Relaxed structures: Pm-3m SrTiO3(110) on Fm-3m Rb2SnCl6(110)

3 cells of SrTiO3(110) on 1 of Rb2SnCl6(110), with [1-11] along [1-10]; the film is strained by +4.9% and +4.9% in the plane and −2.6% along its normal. The learned potential PET-MAD placed the film on the substrate, for up to three pairs of terminations. DFT then relaxed up to 6 Å on each side of the interface, with the rest of the substrate held and the rest of the film rigid, and the same atoms of each slab alone.

The interface (36 Cl, 63 O, 12 Rb, 6 Sn, 21 Sr and 21 Ti atoms), relaxed in r2SCAN+rVV10:
159
Lattice="7.087 0 0 0 10.0226 0 0 0 53.76" pbc="T T F"
Cl 1.761 5.017 6.573
Cl 5.324 5.009 6.581
Sn 3.54 5.011 8.203
Cl 3.537 2.56 8.278
Cl 3.547 7.46 8.281
Rb 7.086 2.684 8.418
Rb 0.001 7.34 8.426
Cl 1.848 5.013 10.015
Cl 5.234 5.009 10.016
Cl 5.377 0.004 10.066
Cl 1.707 10.02 10.063
Sn 0 0.001 11.822
Cl 0.003 2.447 11.835
Rb 3.545 2.523 11.812
Rb 3.543 7.499 11.812
Cl 7.081 7.579 11.833
Cl 1.728 0 13.545
Cl 5.359 0 13.545
Cl 1.816 5.011 13.633
Cl 5.271 5.011 13.633
Rb 0 2.506 15.361
Cl 3.543 2.568 15.361
Sn 3.543 5.011 15.361
Rb 0 7.517 15.361
Cl 3.543 7.455 15.361
Cl 1.816 5.011 17.088
Cl 5.271 5.011 17.088
Cl 1.728 0 17.177
Cl 5.359 0 17.177
Sn 0 0 18.904
Cl 0 2.443 18.904
Rb 3.543 2.506 18.904
Rb 3.543 7.517 18.904
Cl 0 7.579 18.904
Cl 1.728 0 20.632
Cl 5.359 0 20.632
Cl 1.816 5.011 20.72
Cl 5.271 5.011 20.72
Rb 0.006 2.526 22.401
Cl 3.53 7.449 22.442
Rb 0.01 7.477 22.419
Cl 3.547 2.576 22.457
Sn 3.539 5.016 22.459
Cl 5.444 9.976 24.059
Cl 1.798 5.01 24.187
Cl 5.246 5.033 24.213
Cl 1.827 10.013 24.32
Cl 7.01 2.44 25.874
Sn 7.047 9.963 25.862
Cl 0.007 7.547 25.977
Rb 3.458 2.572 26.07
Rb 3.407 7.479 26.161
Cl 5.186 10.013 27.43
Cl 1.514 0.168 27.772
O 4.364 2.709 28.653
O 1.31 4.637 28.793
O 3.509 7.612 28.941
Sr 6.946 2.616 28.966
O 0.758 7.432 29.763
Sr 3.607 5.224 30.001
Ti 0.348 5.541 29.973
Ti 2.366 8.47 29.978
O 3.309 0.182 30.112
O 5.979 4.462 30.081
Sr 5.706 8.774 30.138
Ti 4.087 1.857 30.157
O 5.721 1.452 30.911
O 3.28 3.008 31.347
O 0.779 9.719 31.301
O 5.609 6.71 31.366
O 1.305 5.089 31.456
O 3.037 7.869 31.533
Ti 6.868 0.463 32.577
O 0.841 2.357 32.688
Sr 5.67 3.784 32.663
Ti 4.464 7.033 32.726
O 5.554 9.149 32.69
Sr 3.247 0.352 32.809
Ti 2.033 3.754 32.754
O 3.58 5.438 32.805
Sr 0.86 7.241 32.78
O 5.492 1.551 33.929
O 0.897 4.768 34.022
O 0.889 9.811 34.011
O 3.144 3.048 34.089
O 5.719 6.518 34.09
O 3.233 8.087 34.084
O 3.289 0.537 35.391
Sr 0.927 2.208 35.391
Ti 4.47 2.208 35.391
O 5.651 3.878 35.391
Sr 3.289 5.548 35.391
Ti 6.832 5.548 35.391
O 0.927 7.219 35.391
Ti 2.108 8.889 35.391
Sr 5.651 8.889 35.391
O 5.651 1.372 36.734
O 3.289 3.043 36.734
O 0.927 4.713 36.734
O 5.651 6.384 36.734
O 3.289 8.054 36.734
O 0.927 9.725 36.734
Sr 3.289 0.537 38.077
Ti 6.832 0.537 38.077
O 0.927 2.208 38.077
Ti 2.108 3.878 38.077
Sr 5.651 3.878 38.077
O 3.289 5.548 38.077
Sr 0.927 7.219 38.077
Ti 4.47 7.219 38.077
O 5.651 8.889 38.077
O 5.651 1.372 39.42
O 3.289 3.043 39.42
O 0.927 4.713 39.42
O 5.651 6.384 39.42
O 3.289 8.054 39.42
O 0.927 9.725 39.42
O 3.289 0.537 40.763
Sr 0.927 2.208 40.763
Ti 4.47 2.208 40.763
O 5.651 3.878 40.763
Sr 3.289 5.548 40.763
Ti 6.832 5.548 40.763
O 0.927 7.219 40.763
Ti 2.108 8.889 40.763
Sr 5.651 8.889 40.763
O 5.651 1.372 42.107
O 3.289 3.043 42.107
O 0.927 4.713 42.107
O 5.651 6.384 42.107
O 3.289 8.054 42.107
O 0.927 9.725 42.107
Sr 3.376 0.532 43.416
O 0.875 2.181 43.447
Sr 5.739 3.873 43.416
O 3.238 5.522 43.447
Sr 1.014 7.214 43.416
O 5.6 8.863 43.447
Ti 6.958 0.603 43.459
Ti 2.233 3.944 43.459
Ti 4.595 7.285 43.459
O 5.463 1.512 44.604
O 0.739 4.853 44.604
O 3.101 8.194 44.604
O 3.009 3.225 44.991
O 5.371 6.566 44.991
O 0.646 9.907 44.991
O 3.144 0.595 46.138
Ti 4.735 2.12 46.125
Sr 0.981 2.224 46.136
O 5.507 3.936 46.138
Ti 0.01 5.461 46.125
Sr 3.343 5.565 46.136
O 0.782 7.277 46.138
Ti 2.373 8.802 46.125
Sr 5.705 8.906 46.136
O 5.818 1.277 47.181
O 1.093 4.618 47.181
O 3.456 7.958 47.181

The strained slab of Pm-3m SrTiO3(110) alone (63 O, 21 Sr and 21 Ti atoms), relaxed in r2SCAN+rVV10:
105
Lattice="7.087 0 0 0 10.0226 0 0 0 32" pbc="T T F"
O 5.671 1.349 6.914
O 0.946 4.69 6.914
O 3.309 8.031 6.914
Sr 0.838 2.29 7.914
Sr 3.201 5.63 7.914
Sr 5.563 8.972 7.914
O 3.062 0.63 8.005
Ti 4.61 2.183 8.004
O 5.425 3.971 8.006
Ti 6.972 5.524 8.004
O 0.7 7.312 8.006
Ti 2.248 8.865 8.004
O 2.894 3.284 9.013
O 5.256 6.625 9.012
O 0.532 9.966 9.013
O 5.366 1.561 9.515
O 0.642 4.903 9.515
O 3.004 8.244 9.515
Ti 6.891 0.627 10.587
O 0.795 2.211 10.605
Ti 2.166 3.968 10.587
O 3.158 5.552 10.605
Ti 4.528 7.309 10.587
O 5.52 8.893 10.605
Sr 3.303 0.556 10.676
Sr 5.665 3.897 10.676
Sr 0.941 7.238 10.676
O 3.274 3.031 11.85
O 5.636 6.372 11.85
O 0.912 9.713 11.85
O 5.613 1.359 12.037
O 0.888 4.7 12.037
O 3.251 8.041 12.037
O 3.266 0.545 13.3
Sr 0.904 2.215 13.3
Ti 4.447 2.215 13.3
O 5.628 3.886 13.3
Sr 3.266 5.556 13.3
Ti 6.81 5.556 13.3
O 0.904 7.226 13.3
Ti 2.085 8.897 13.3
Sr 5.628 8.897 13.3
O 5.628 1.38 14.643
O 3.266 3.05 14.643
O 0.904 4.721 14.643
O 5.628 6.391 14.643
O 3.266 8.062 14.643
O 0.904 9.732 14.643
Sr 3.266 0.545 15.986
Ti 6.81 0.545 15.986
O 0.904 2.215 15.986
Ti 2.085 3.886 15.986
Sr 5.628 3.886 15.986
O 3.266 5.556 15.986
Sr 0.904 7.226 15.986
Ti 4.447 7.226 15.986
O 5.628 8.897 15.986
O 5.628 1.38 17.329
O 3.266 3.05 17.329
O 0.904 4.721 17.329
O 5.628 6.391 17.329
O 3.266 8.062 17.329
O 0.904 9.732 17.329
O 3.266 0.545 18.672
Sr 0.904 2.215 18.672
Ti 4.447 2.215 18.672
O 5.628 3.886 18.672
Sr 3.266 5.556 18.672
Ti 6.81 5.556 18.672
O 0.904 7.226 18.672
Ti 2.085 8.897 18.672
Sr 5.628 8.897 18.672
O 5.628 1.38 20.015
O 3.266 3.05 20.015
O 0.904 4.721 20.015
O 5.628 6.391 20.015
O 3.266 8.062 20.015
O 0.904 9.732 20.015
Sr 3.353 0.54 21.325
Sr 5.716 3.881 21.325
Sr 0.991 7.222 21.325
Ti 6.935 0.611 21.367
O 0.853 2.189 21.356
Ti 2.21 3.952 21.367
O 3.215 5.53 21.356
Ti 4.572 7.293 21.367
O 5.577 8.871 21.356
O 5.441 1.52 22.513
O 0.716 4.861 22.513
O 3.078 8.202 22.513
O 2.986 3.233 22.899
O 5.348 6.573 22.899
O 0.623 9.914 22.899
O 3.122 0.603 24.046
Ti 4.712 2.128 24.034
Sr 0.958 2.232 24.044
O 5.484 3.943 24.046
Ti 7.075 5.469 24.034
Sr 3.32 5.573 24.044
O 0.759 7.284 24.046
Ti 2.35 8.81 24.034
Sr 5.683 8.914 24.044
O 5.795 1.284 25.09
O 1.071 4.625 25.09
O 3.433 7.966 25.09
